Relaxed crystal structures

Ca3(AsO4)2 (R-3m), relaxed in r2SCAN+rVV10:
{"group": "R-3m", "cell": {"a": 5.45, "c": 18.787}, "sites": [["Ca", "3a", 0, 0, 0], ["Ca", "6c", 0, 0, 0.1987], ["As", "6c", 0, 0, 0.4046], ["O", "6c", 0, 0, 0.3158], ["O", "18h", 0.1691, 0.8309, 0.5661]]}
